Relaxed surfaces of Ir5Ni2Pt2 (P-3m1)

Miller indices refer to the conventional cell with roughly a = 2.7 Å, c = 19.6 Å. A slab's termination, or an adsorbate's site, needn't be the most stable one. Unless it was free, the lattice is the bulk crystal's, which may come from another functional.

A (0001) slab (Ir5Ni2Pt2), relaxed in RPBE:
9
Lattice="2.7383 0 0 -1.3692 2.3715 0 0 0 31.6896" pbc="T T F"
Pt 1.369 0.79 7.17
Ni 0 0 9.297
Ir 0 1.581 11.352
Ir 1.369 0.79 13.597
Ir 0 0 15.845
Ir 0 1.581 18.093
Ir 1.369 0.79 20.338
Ni 0 0 22.393
Pt 0 1.581 24.519

A (0001) slab with H added as an adsorbate (HIr35Ni14Pt14, net moment 0.5 μB), relaxed in RPBE with the first 35 atoms held:
64
Lattice="-1.3692 7.1144 0 -6.8458 2.3715 0 0 0 31.6896" pbc="T T F"
Pt -1.369 0.79 5.92
Pt -5.477 3.162 5.92
Pt -2.738 3.162 5.92
Pt -6.846 5.533 5.92
Pt -4.108 5.533 5.92
Pt -1.369 5.533 5.92
Pt -5.477 7.905 5.92
Ni 0 0 8.047
Ni -4.108 2.371 8.047
Ni -1.369 2.371 8.047
Ni -5.477 4.743 8.047
Ni -2.738 4.743 8.047
Ni -6.846 7.114 8.047
Ni -4.108 7.114 8.047
Ir -2.738 1.581 10.102
Ir -6.846 3.952 10.102
Ir -4.108 3.952 10.102
Ir -1.369 3.952 10.102
Ir -5.477 6.324 10.102
Ir -2.738 6.324 10.102
Ir -6.846 8.695 10.102
Ir -1.369 0.79 12.347
Ir -5.477 3.162 12.347
Ir -2.738 3.162 12.347
Ir -6.846 5.533 12.347
Ir -4.108 5.533 12.347
Ir -1.369 5.533 12.347
Ir -5.477 7.905 12.347
Ir 0 0 14.595
Ir -4.108 2.371 14.595
Ir -1.369 2.371 14.595
Ir -5.477 4.743 14.595
Ir -2.738 4.743 14.595
Ir -6.846 7.114 14.595
Ir -4.108 7.114 14.595
Ir -2.739 1.58 16.841
Ir -6.846 3.952 16.844
Ir -4.107 3.953 16.841
Ir -1.37 3.952 16.841
Ir -5.477 6.325 16.841
Ir -2.738 6.323 16.841
Ir -6.845 8.695 16.841
Ir -1.371 0.792 19.079
Ir -5.477 3.159 19.079
Ir -2.738 3.162 19.082
Ir -6.843 5.534 19.079
Ir -4.107 5.533 19.082
Ir -1.369 5.534 19.082
Ir -5.477 7.905 19.088
Ni -4.108 2.369 21.147
Ni -1.374 2.369 21.133
Ni -5.477 4.748 21.133
Ni -2.738 4.743 21.132
Ni -6.844 7.115 21.147
Ni -4.109 7.116 21.147
Ni -8.21 9.483 21.133
Pt -2.708 1.597 23.316
Pt -1.383 3.945 23.268
Pt -6.846 3.952 23.26
Pt -4.107 3.968 23.268
Pt -5.478 6.29 23.316
Pt -2.725 6.316 23.268
Pt -6.875 8.713 23.316
H -5.477 7.905 24.22

A (0001) slab with H added as an adsorbate (HIr35Ni14Pt14, net moment 0.4 μB), relaxed in RPBE with the first 35 atoms held:
64
Lattice="-1.3692 7.1144 0 -6.8458 2.3715 0 0 0 31.6896" pbc="T T F"
Pt -1.369 0.79 5.92
Pt -5.477 3.162 5.92
Pt -2.738 3.162 5.92
Pt -6.846 5.533 5.92
Pt -4.108 5.533 5.92
Pt -1.369 5.533 5.92
Pt -5.477 7.905 5.92
Ni 0 0 8.047
Ni -4.108 2.371 8.047
Ni -1.369 2.371 8.047
Ni -5.477 4.743 8.047
Ni -2.738 4.743 8.047
Ni -6.846 7.114 8.047
Ni -4.108 7.114 8.047
Ir -2.738 1.581 10.102
Ir -6.846 3.952 10.102
Ir -4.108 3.952 10.102
Ir -1.369 3.952 10.102
Ir -5.477 6.324 10.102
Ir -2.738 6.324 10.102
Ir -6.846 8.695 10.102
Ir -1.369 0.79 12.347
Ir -5.477 3.162 12.347
Ir -2.738 3.162 12.347
Ir -6.846 5.533 12.347
Ir -4.108 5.533 12.347
Ir -1.369 5.533 12.347
Ir -5.477 7.905 12.347
Ir 0 0 14.595
Ir -4.108 2.371 14.595
Ir -1.369 2.371 14.595
Ir -5.477 4.743 14.595
Ir -2.738 4.743 14.595
Ir -6.846 7.114 14.595
Ir -4.108 7.114 14.595
Ir -2.737 1.58 16.842
Ir -6.846 3.953 16.841
Ir -4.109 3.952 16.842
Ir -1.369 3.954 16.842
Ir -5.477 6.324 16.84
Ir -2.739 6.324 16.841
Ir -6.846 8.695 16.841
Ir -1.369 0.791 19.085
Ir -5.476 3.162 19.085
Ir -2.738 3.162 19.073
Ir -6.845 5.531 19.08
Ir -4.106 5.535 19.08
Ir -1.369 5.533 19.085
Ir -5.479 7.905 19.08
Ni -4.109 2.372 21.135
Ni -1.369 2.37 21.135
Ni -5.48 4.739 21.137
Ni -2.737 4.744 21.135
Ni -6.847 7.119 21.137
Ni -4.103 7.114 21.137
Ni 0 0 21.154
Pt -2.751 1.588 23.266
Pt -1.369 3.938 23.266
Pt -6.846 3.985 23.322
Pt -4.095 3.96 23.266
Pt -5.477 6.324 23.267
Pt -2.766 6.307 23.322
Pt -6.818 8.68 23.322
H 0 0 24.228

A (0001) slab with H added as an adsorbate (HIr35Ni14Pt14, net moment 0.5 μB), relaxed in RPBE with the first 35 atoms held:
64
Lattice="-1.3692 7.1144 0 -6.8458 2.3715 0 0 0 31.6896" pbc="T T F"
Pt -1.369 0.79 5.92
Pt -5.477 3.162 5.92
Pt -2.738 3.162 5.92
Pt -6.846 5.533 5.92
Pt -4.108 5.533 5.92
Pt -1.369 5.533 5.92
Pt -5.477 7.905 5.92
Ni 0 0 8.047
Ni -4.108 2.371 8.047
Ni -1.369 2.371 8.047
Ni -5.477 4.743 8.047
Ni -2.738 4.743 8.047
Ni -6.846 7.114 8.047
Ni -4.108 7.114 8.047
Ir -2.738 1.581 10.102
Ir -6.846 3.952 10.102
Ir -4.108 3.952 10.102
Ir -1.369 3.952 10.102
Ir -5.477 6.324 10.102
Ir -2.738 6.324 10.102
Ir -6.846 8.695 10.102
Ir -1.369 0.79 12.347
Ir -5.477 3.162 12.347
Ir -2.738 3.162 12.347
Ir -6.846 5.533 12.347
Ir -4.108 5.533 12.347
Ir -1.369 5.533 12.347
Ir -5.477 7.905 12.347
Ir 0 0 14.595
Ir -4.108 2.371 14.595
Ir -1.369 2.371 14.595
Ir -5.477 4.743 14.595
Ir -2.738 4.743 14.595
Ir -6.846 7.114 14.595
Ir -4.108 7.114 14.595
Ir -2.736 1.579 16.841
Ir -6.846 3.952 16.844
Ir -4.109 3.951 16.839
Ir -1.367 3.952 16.839
Ir -5.48 6.323 16.841
Ir -2.739 6.326 16.839
Ir -6.845 8.698 16.841
Ir -1.369 0.79 19.092
Ir -5.477 3.162 19.092
Ir -2.744 3.166 19.072
Ir -6.846 5.533 19.092
Ir -4.101 5.537 19.072
Ir -1.37 5.526 19.072
Ir -5.477 7.905 19.081
Ni -6.843 2.393 21.147
Ni -4.097 2.367 21.136
Ni -1.352 2.359 21.147
Ni -5.496 4.734 21.147
Ni -2.738 4.743 21.133
Ni -6.847 7.125 21.136
Ni -4.116 7.108 21.136
Pt -2.743 1.579 23.263
Pt -4.103 3.954 23.256
Pt -1.373 3.956 23.256
Pt -5.476 6.329 23.263
Pt -2.74 6.319 23.256
Pt -6.842 8.693 23.263
Pt -6.846 3.952 23.385
H -6.846 3.952 24.951

A (0001) slab with O added as an adsorbate (Ir35Ni14OPt14, net moment 1.1 μB), relaxed in RPBE with the first 35 atoms held:
64
Lattice="-1.3692 7.1144 0 -6.8458 2.3715 0 0 0 31.6896" pbc="T T F"
Pt -1.369 0.79 5.92
Pt -5.477 3.162 5.92
Pt -2.738 3.162 5.92
Pt -6.846 5.533 5.92
Pt -4.108 5.533 5.92
Pt -1.369 5.533 5.92
Pt -5.477 7.905 5.92
Ni 0 0 8.047
Ni -4.108 2.371 8.047
Ni -1.369 2.371 8.047
Ni -5.477 4.743 8.047
Ni -2.738 4.743 8.047
Ni -6.846 7.114 8.047
Ni -4.108 7.114 8.047
Ir -2.738 1.581 10.102
Ir -6.846 3.952 10.102
Ir -4.108 3.952 10.102
Ir -1.369 3.952 10.102
Ir -5.477 6.324 10.102
Ir -2.738 6.324 10.102
Ir -6.846 8.695 10.102
Ir -1.369 0.79 12.347
Ir -5.477 3.162 12.347
Ir -2.738 3.162 12.347
Ir -6.846 5.533 12.347
Ir -4.108 5.533 12.347
Ir -1.369 5.533 12.347
Ir -5.477 7.905 12.347
Ir 0 0 14.595
Ir -4.108 2.371 14.595
Ir -1.369 2.371 14.595
Ir -5.477 4.743 14.595
Ir -2.738 4.743 14.595
Ir -6.846 7.114 14.595
Ir -4.108 7.114 14.595
Ir -2.738 1.579 16.837
Ir -6.847 3.953 16.837
Ir -4.108 3.952 16.845
Ir -1.37 3.954 16.843
Ir -5.478 6.322 16.843
Ir -2.737 6.325 16.837
Ir -6.844 8.695 16.843
Ir -1.369 0.79 19.084
Ir -5.477 3.165 19.082
Ir -2.741 3.161 19.082
Ir -6.844 5.531 19.08
Ir -4.105 5.532 19.082
Ir -1.372 5.533 19.08
Ir -5.476 7.908 19.08
Ni -6.843 2.373 21.138
Ni -1.372 2.373 21.138
Ni -6.846 7.114 21.117
Ni -4.108 7.111 21.138
Ni -4.052 2.34 21.151
Ni -5.531 4.71 21.151
Ni -2.739 4.807 21.151
Pt -4.108 3.952 23.237
Pt -1.373 3.981 23.249
Pt -5.499 6.306 23.249
Pt -6.819 8.684 23.249
Pt -2.782 1.598 23.334
Pt -6.809 3.982 23.334
Pt -2.731 6.277 23.334
O -1.369 0.79 24.627
